Crystal record: MgHg4Se5 (I-4)

This crystal was derived from BeHg4Se5 (I-4; itself a constructed crystal) by replacing Be by Mg.

Method
r2SCAN: meta-GGA DFT (our DFT code), gave the structure
G0W0@HSE06: many-body GW (VASP), at the r2SCAN geometry
PBEsol: plane-wave DFT (our DFT code), relaxed for itself
HISS+SOC: hybrid DFT (our DFT code), relaxed for itself

Computing times, on virtual CPUs of a shared AMD EPYC server
Method | k-points | One run
r2SCAN (our DFT code) | 5×5×5 | 1.9 min on 1 CPU
PBEsol (our DFT code) | 5×5×5 | 52 s on 1 CPU
r2SCAN+D4 (VASP) | 5×5×5 | not given
HSE06 (our DFT code) | 3×3×3 | 68 s on 2 CPUs
HISS+SOC (our DFT code) | 3×3×3 | 2.9 min on 8 CPUs
G0W0@HSE06 (VASP) | 3×3×3 | not given
QSGW (VASP) | 2×2×2 | not given
One run is the wall time to compute the 10-atom cell from scratch, at fixed geometry with those k-points, plus any analysis of its bands, orbitals and charges, which differs between methods. Semilocal runs correct the energies, forces and stresses of HSE06 (our DFT code) and HISS+SOC (our DFT code) for a coarse k-mesh, and a single run's time leaves them out.

The G0W0@HSE06 gap is rough, as its basis and k-mesh aren't fully converged. HISS is a doubly range-separated hybrid on PBE, with exact exchange only at middle range.

Structure
The crystal is tetragonal, I-4 (No. 82), with a = 9.699 Å, c = 6.134 Å. Its sites are Mg 2a (0, 0, 0); Se 2d (1/2, 0, 1/4), 8g (0.305, 0.403, 0.259); Hg 8g (0.202, 0.600, 0.001). Mg has 4 Se at 2.58 Å; Hg has 4 Se at 2.67 to 2.68 Å.

Properties
Property | Method and value
Band gap (eV) | r2SCAN gives 0.11, G0W0@HSE06 gives 0.69, PBEsol gives 0.00, HISS+SOC gives 0.80
Formation energy (eV/atom) | r2SCAN gives −0.488, PBEsol gives −0.400
Volume per atom (Å³) | r2SCAN gives 28.85, PBEsol gives 28.28, HISS+SOC gives 28.04
Bulk modulus (GPa) | PBEsol gives 50
Harmonic-mean electron mass (m_e) | HISS+SOC gives 0.073
Harmonic-mean hole mass (m_e) | HISS+SOC gives 0.16
Shear modulus (GPa) | PBEsol gives 14
Debye temperature from elasticity (K) | PBEsol gives 154

The r2SCAN gap is so narrow that the bands may be crossed or inverted. QSGW tends to overestimate gaps. The self-consistent QSGW in the program VASP gives a band gap of 0.81 eV.

Stability
At 0 K, r2SCAN finds no imaginary vibration at the zone centre.